Relaxed structures from a DFT study of CFCCHC(CF2)O adsorbed on Al-terminated θ-CuAl2(001)

They can include metastable forms and reference structures, such as a clean host or a free molecule. Learned potentials proposed many of the starting structures, and made any amorphous part.

A slab (Al64C5Cu24F3HO), relaxed in rev-vdW-DF2 with the first 48 atoms held:
98
Lattice="12.0884 0 0 0 12.0884 0 0 0 22.5" pbc="T T F"
Al 3.979 0.957 6
Al 10.023 0.957 6
Al 0.957 2.065 6
Al 7.001 2.065 6
Al 5.088 3.979 6
Al 11.132 3.979 6
Al 2.065 5.088 6
Al 8.11 5.088 6
Al 3.979 7.001 6
Al 10.023 7.001 6
Al 0.957 8.11 6
Al 7.001 8.11 6
Al 5.088 10.023 6
Al 11.132 10.023 6
Al 2.065 11.132 6
Al 8.11 11.132 6
Cu 0 0 7.218
Cu 6.044 0 7.218
Cu 3.022 3.022 7.218
Cu 9.066 3.022 7.218
Cu 0 6.044 7.218
Cu 6.044 6.044 7.218
Cu 3.022 9.066 7.218
Cu 9.066 9.066 7.218
Al 2.065 0.957 8.435
Al 8.11 0.957 8.435
Al 5.088 2.065 8.435
Al 11.132 2.065 8.435
Al 0.957 3.979 8.435
Al 7.001 3.979 8.435
Al 3.979 5.088 8.435
Al 10.023 5.088 8.435
Al 2.065 7.001 8.435
Al 8.11 7.001 8.435
Al 5.088 8.11 8.435
Al 11.132 8.11 8.435
Al 0.957 10.023 8.435
Al 7.001 10.023 8.435
Al 3.979 11.132 8.435
Al 10.023 11.132 8.435
Cu 0 0 9.653
Cu 6.044 0 9.653
Cu 3.022 3.022 9.653
Cu 9.066 3.022 9.653
Cu 0 6.044 9.653
Cu 6.044 6.044 9.653
Cu 3.022 9.066 9.653
Cu 9.066 9.066 9.653
Al 3.985 0.95 10.818
Al 10.042 0.964 10.792
Al 0.931 2.084 10.816
Al 5.121 3.955 10.812
Al 2.056 5.12 10.836
Al 8.116 5.107 10.771
Al 3.975 7.005 10.782
Al 0.925 8.13 10.773
Al 5.111 9.964 10.827
Al 2.076 11.144 10.82
Al 8.158 11.173 10.757
Al 7.013 2.035 10.867
Al 11.107 3.989 10.858
Al 10.01 7.026 10.857
Al 7.039 8.06 10.913
Al 11.128 10.033 10.851
Cu 9.096 9.139 12.041
Cu 9.055 3.006 12.141
Cu 3.025 3.057 12.125
Cu 6.073 6.066 12.143
Cu 3.009 9.086 12.107
Cu 0.024 12.067 12.13
Cu 12.007 6.05 12.183
Cu 6.08 12.026 12.169
Al 9.73 5.221 13.041
Al 0.868 9.882 13.044
Al 6.973 9.894 13.011
Al 8.316 0.758 13.061
Al 2.09 0.981 13.116
Al 5.119 2.079 13.122
Al 0.866 3.897 13.089
Al 6.965 3.952 13.112
Al 3.921 5.146 13.07
Al 1.979 7.042 13.136
Al 3.908 11.202 13.086
Al 11.114 2.009 13.154
Al 4.724 7.808 13.304
Al 11.038 8.082 13.32
Al 10.239 11.011 13.436
Al 8.157 7.277 13.608
C 5.806 8.781 14.659
O 9.831 8.084 14.791
C 7.162 8.554 14.855
C 9.406 9.183 15.45
F 5.181 9.752 15.468
C 10.348 10.318 15.488
C 8.047 9.362 15.643
F 11.624 9.968 15.917
H 7.699 10.21 16.237
F 9.921 11.323 16.332

A slab (Al64C5Cu24F3HO), relaxed in rev-vdW-DF2 with the first 48 atoms held:
98
Lattice="12.0884 0 0 0 12.0884 0 0 0 22.5" pbc="T T F"
Al 3.979 0.957 6
Al 10.023 0.957 6
Al 0.957 2.065 6
Al 7.001 2.065 6
Al 5.088 3.979 6
Al 11.132 3.979 6
Al 2.065 5.088 6
Al 8.11 5.088 6
Al 3.979 7.001 6
Al 10.023 7.001 6
Al 0.957 8.11 6
Al 7.001 8.11 6
Al 5.088 10.023 6
Al 11.132 10.023 6
Al 2.065 11.132 6
Al 8.11 11.132 6
Cu 0 0 7.218
Cu 6.044 0 7.218
Cu 3.022 3.022 7.218
Cu 9.066 3.022 7.218
Cu 0 6.044 7.218
Cu 6.044 6.044 7.218
Cu 3.022 9.066 7.218
Cu 9.066 9.066 7.218
Al 2.065 0.957 8.435
Al 8.11 0.957 8.435
Al 5.088 2.065 8.435
Al 11.132 2.065 8.435
Al 0.957 3.979 8.435
Al 7.001 3.979 8.435
Al 3.979 5.088 8.435
Al 10.023 5.088 8.435
Al 2.065 7.001 8.435
Al 8.11 7.001 8.435
Al 5.088 8.11 8.435
Al 11.132 8.11 8.435
Al 0.957 10.023 8.435
Al 7.001 10.023 8.435
Al 3.979 11.132 8.435
Al 10.023 11.132 8.435
Cu 0 0 9.653
Cu 6.044 0 9.653
Cu 3.022 3.022 9.653
Cu 9.066 3.022 9.653
Cu 0 6.044 9.653
Cu 6.044 6.044 9.653
Cu 3.022 9.066 9.653
Cu 9.066 9.066 9.653
Al 3.92 0.933 10.828
Al 10 0.923 10.812
Al 0.961 2.069 10.782
Al 6.994 2.06 10.818
Al 5.1 3.969 10.82
Al 11.165 3.988 10.836
Al 2.086 5.12 10.773
Al 8.128 5.113 10.816
Al 7.008 8.091 10.792
Al 5.128 9.975 10.757
Al 11.152 10.017 10.77
Al 3.989 7.005 10.85
Al 10.033 7.025 10.858
Al 0.982 8.122 10.857
Al 2.017 11.094 10.913
Al 8.079 11.119 10.866
Cu 3.094 9.036 12.041
Cu 3.042 3.037 12.106
Cu 9.101 3.02 12.125
Cu 6.023 6.022 12.13
Cu 9.051 9.077 12.141
Cu 0.024 12.06 12.143
Cu 0.007 6.126 12.183
Cu 5.981 12.054 12.17
Al 3.837 5.178 13.044
Al 11.266 8.402 13.041
Al 3.853 11.156 13.013
Al 8.125 0.924 13.12
Al 5.159 2.139 13.085
Al 11.19 2.124 13.069
Al 7.026 3.957 13.117
Al 0.998 4.066 13.136
Al 9.942 5.178 13.089
Al 6.802 9.817 13.06
Al 9.998 11.167 13.112
Al 8.055 7.018 13.153
Al 1.765 1.322 13.304
Al 2.036 7.096 13.323
Al 4.966 7.896 13.436
Al 1.233 9.979 13.606
C 2.74 0.24 14.657
O 2.043 8.303 14.793
C 2.514 10.972 14.853
C 3.143 8.729 15.45
F 3.71 0.865 15.467
C 4.277 7.785 15.489
C 3.323 10.088 15.641
F 3.929 6.511 15.921
H 4.167 10.436 16.239
F 5.285 8.215 16.329

A slab (Al64C5Cu24F3HO), relaxed in rev-vdW-DF2 with the first 48 atoms held:
98
Lattice="12.0884 0 0 0 12.0884 0 0 0 22.5" pbc="T T F"
Al 3.979 0.957 6
Al 10.023 0.957 6
Al 0.957 2.065 6
Al 7.001 2.065 6
Al 5.088 3.979 6
Al 11.132 3.979 6
Al 2.065 5.088 6
Al 8.11 5.088 6
Al 3.979 7.001 6
Al 10.023 7.001 6
Al 0.957 8.11 6
Al 7.001 8.11 6
Al 5.088 10.023 6
Al 11.132 10.023 6
Al 2.065 11.132 6
Al 8.11 11.132 6
Cu 0 0 7.218
Cu 6.044 0 7.218
Cu 3.022 3.022 7.218
Cu 9.066 3.022 7.218
Cu 0 6.044 7.218
Cu 6.044 6.044 7.218
Cu 3.022 9.066 7.218
Cu 9.066 9.066 7.218
Al 2.065 0.957 8.435
Al 8.11 0.957 8.435
Al 5.088 2.065 8.435
Al 11.132 2.065 8.435
Al 0.957 3.979 8.435
Al 7.001 3.979 8.435
Al 3.979 5.088 8.435
Al 10.023 5.088 8.435
Al 2.065 7.001 8.435
Al 8.11 7.001 8.435
Al 5.088 8.11 8.435
Al 11.132 8.11 8.435
Al 0.957 10.023 8.435
Al 7.001 10.023 8.435
Al 3.979 11.132 8.435
Al 10.023 11.132 8.435
Cu 0 0 9.653
Cu 6.044 0 9.653
Cu 3.022 3.022 9.653
Cu 9.066 3.022 9.653
Cu 0 6.044 9.653
Cu 6.044 6.044 9.653
Cu 3.022 9.066 9.653
Cu 9.066 9.066 9.653
Al 3.955 0.943 10.814
Al 10.022 0.947 10.823
Al 0.951 2.056 10.832
Al 6.974 2.069 10.821
Al 5.083 3.956 10.787
Al 11.148 3.967 10.811
Al 2.097 5.088 10.83
Al 8.152 5.086 10.807
Al 3.982 6.981 10.804
Al 10.038 6.996 10.835
Al 0.947 8.153 10.799
Al 11.131 10.018 10.829
Al 2.085 11.142 10.815
Al 8.131 11.152 10.764
Al 6.965 8.132 10.856
Al 5.079 10.034 10.921
Cu 6.018 0 12.12
Cu 2.986 3.032 12.122
Cu 9.06 3.003 12.12
Cu 6.097 5.959 12.077
Cu 0.062 6.063 12.146
Cu 3.082 9.114 12.121
Cu 12.082 12.071 12.124
Cu 9.03 9.042 12.157
Al 2.202 6.959 12.998
Al 2.105 0.891 13.093
Al 8.131 0.914 13.099
Al 11.118 2.049 13.13
Al 0.864 3.896 13.085
Al 6.954 3.862 13.085
Al 10.09 5.042 13.15
Al 8.224 6.856 13.065
Al 5.094 7.857 13.131
Al 11.209 8.185 13.103
Al 1.008 10.021 13.142
Al 7.055 10.132 13.126
Al 9.986 11.144 13.111
Al 5.027 2.028 13.152
Al 4.208 4.804 13.293
Al 3.995 11.202 13.378
O 5.98 9.109 14.314
C 3.359 6.102 14.634
C 4.092 7.269 14.764
C 5.016 9.394 15.277
C 4.742 10.821 15.388
F 2.526 5.651 15.675
C 4.155 8.371 15.653
F 5.876 11.591 15.652
F 3.824 11.116 16.362
H 3.466 8.547 16.483

A slab (Al64C5Cu24F3HO), relaxed in rev-vdW-DF2 with the first 48 atoms held:
98
Lattice="12.0884 0 0 0 12.0884 0 0 0 22.5" pbc="T T F"
Al 3.979 0.957 6
Al 10.023 0.957 6
Al 0.957 2.065 6
Al 7.001 2.065 6
Al 5.088 3.979 6
Al 11.132 3.979 6
Al 2.065 5.088 6
Al 8.11 5.088 6
Al 3.979 7.001 6
Al 10.023 7.001 6
Al 0.957 8.11 6
Al 7.001 8.11 6
Al 5.088 10.023 6
Al 11.132 10.023 6
Al 2.065 11.132 6
Al 8.11 11.132 6
Cu 0 0 7.218
Cu 6.044 0 7.218
Cu 3.022 3.022 7.218
Cu 9.066 3.022 7.218
Cu 0 6.044 7.218
Cu 6.044 6.044 7.218
Cu 3.022 9.066 7.218
Cu 9.066 9.066 7.218
Al 2.065 0.957 8.435
Al 8.11 0.957 8.435
Al 5.088 2.065 8.435
Al 11.132 2.065 8.435
Al 0.957 3.979 8.435
Al 7.001 3.979 8.435
Al 3.979 5.088 8.435
Al 10.023 5.088 8.435
Al 2.065 7.001 8.435
Al 8.11 7.001 8.435
Al 5.088 8.11 8.435
Al 11.132 8.11 8.435
Al 0.957 10.023 8.435
Al 7.001 10.023 8.435
Al 3.979 11.132 8.435
Al 10.023 11.132 8.435
Cu 0 0 9.653
Cu 6.044 0 9.653
Cu 3.022 3.022 9.653
Cu 9.066 3.022 9.653
Cu 0 6.044 9.653
Cu 6.044 6.044 9.653
Cu 3.022 9.066 9.653
Cu 9.066 9.066 9.653
Al 9.994 0.942 10.809
Al 0.932 2.101 10.761
Al 6.968 2.07 10.784
Al 5.06 3.983 10.834
Al 11.124 3.997 10.841
Al 2.075 5.098 10.791
Al 3.953 7.004 10.797
Al 10.036 6.997 10.842
Al 0.98 8.098 10.85
Al 6.996 8.087 10.791
Al 5.104 9.988 10.797
Al 11.165 10 10.796
Al 8.109 11.129 10.837
Al 2.105 11.199 10.826
Al 4.016 0.989 10.927
Al 8.092 5.094 10.868
Cu 2.993 9.116 12.017
Cu 9.018 3.046 12.139
Cu 9.101 9.052 12.133
Cu 6.055 12.041 12.131
Cu 12.069 12.087 12.095
Cu 3.066 3.03 12.179
Cu 5.99 6.005 12.178
Cu 0.07 6.077 12.194
Al 6.957 9.828 13.034
Al 1.954 1.023 13.07
Al 8.102 0.957 13.126
Al 11.121 2.087 13.097
Al 6.727 3.712 13.075
Al 0.926 3.923 13.1
Al 9.995 5.152 13.119
Al 3.693 5.35 13.062
Al 8.099 6.98 13.133
Al 11.247 8.241 13.081
Al 9.973 11.185 13.094
Al 1.01 10.127 13.193
Al 4.947 8.088 13.255
Al 4.199 10.921 13.255
Al 4.93 1.787 13.525
Al 1.925 7.382 13.534
C 2.79 12.033 14.553
O 4.088 9.624 14.73
C 3.99 0.552 14.909
C 2.118 10.834 15.148
C 2.863 9.647 15.252
C 2.26 8.303 15.493
H 1.208 10.942 15.747
F 4.604 0.182 16.075
F 3.141 7.489 16.195
F 1.114 8.408 16.261

A slab (Al64C5Cu24F3HO), relaxed in rev-vdW-DF2 with the first 48 atoms held:
98
Lattice="12.0884 0 0 0 12.0884 0 0 0 22.5" pbc="T T F"
Al 3.979 0.957 6
Al 10.023 0.957 6
Al 0.957 2.065 6
Al 7.001 2.065 6
Al 5.088 3.979 6
Al 11.132 3.979 6
Al 2.065 5.088 6
Al 8.11 5.088 6
Al 3.979 7.001 6
Al 10.023 7.001 6
Al 0.957 8.11 6
Al 7.001 8.11 6
Al 5.088 10.023 6
Al 11.132 10.023 6
Al 2.065 11.132 6
Al 8.11 11.132 6
Cu 0 0 7.218
Cu 6.044 0 7.218
Cu 3.022 3.022 7.218
Cu 9.066 3.022 7.218
Cu 0 6.044 7.218
Cu 6.044 6.044 7.218
Cu 3.022 9.066 7.218
Cu 9.066 9.066 7.218
Al 2.065 0.957 8.435
Al 8.11 0.957 8.435
Al 5.088 2.065 8.435
Al 11.132 2.065 8.435
Al 0.957 3.979 8.435
Al 7.001 3.979 8.435
Al 3.979 5.088 8.435
Al 10.023 5.088 8.435
Al 2.065 7.001 8.435
Al 8.11 7.001 8.435
Al 5.088 8.11 8.435
Al 11.132 8.11 8.435
Al 0.957 10.023 8.435
Al 7.001 10.023 8.435
Al 3.979 11.132 8.435
Al 10.023 11.132 8.435
Cu 0 0 9.653
Cu 6.044 0 9.653
Cu 3.022 3.022 9.653
Cu 9.066 3.022 9.653
Cu 0 6.044 9.653
Cu 6.044 6.044 9.653
Cu 3.022 9.066 9.653
Cu 9.066 9.066 9.653
Al 3.98 0.926 10.792
Al 10.056 0.989 10.835
Al 0.954 2.072 10.841
Al 6.987 2.08 10.819
Al 2.051 5.105 10.771
Al 8.113 5.126 10.786
Al 3.957 7.003 10.796
Al 10.031 7.035 10.821
Al 0.957 8.125 10.799
Al 5.118 9.963 10.801
Al 11.163 10.024 10.787
Al 2.068 11.129 10.829
Al 8.174 11.182 10.774
Al 5.083 3.98 10.854
Al 11.132 4.008 10.878
Al 7.031 8.053 10.892
Cu 3.011 9.092 12.014
Cu 3.019 3 12.135
Cu 9.118 9.086 12.116
Cu 6.071 12.036 12.146
Cu 9.078 3.1 12.151
Cu 6.015 6.056 12.168
Cu 12.052 6.096 12.184
Cu 0.061 12.076 12.165
Al 6.93 9.902 12.933
Al 3.693 5.178 13.011
Al 2.254 0.841 13.065
Al 8.176 0.954 13.101
Al 5.117 2.047 13.125
Al 11.171 2.103 13.133
Al 6.947 3.935 13.101
Al 0.925 3.976 13.124
Al 9.735 5.415 13.079
Al 11.322 8.358 13.076
Al 10.035 11.178 13.118
Al 4.081 11.004 13.232
Al 1.896 7.259 13.363
Al 4.621 7.709 13.367
Al 7.854 7.286 13.534
Al 1.22 10.22 13.454
C 5.558 8.907 14.648
O 3.072 7.979 14.804
C 6.906 8.654 14.813
C 3.243 9.211 15.297
C 4.548 9.761 15.272
C 1.995 9.979 15.485
F 7.596 9.286 15.839
H 4.774 10.595 15.948
F 1.054 9.269 16.215
F 2.218 11.161 16.163
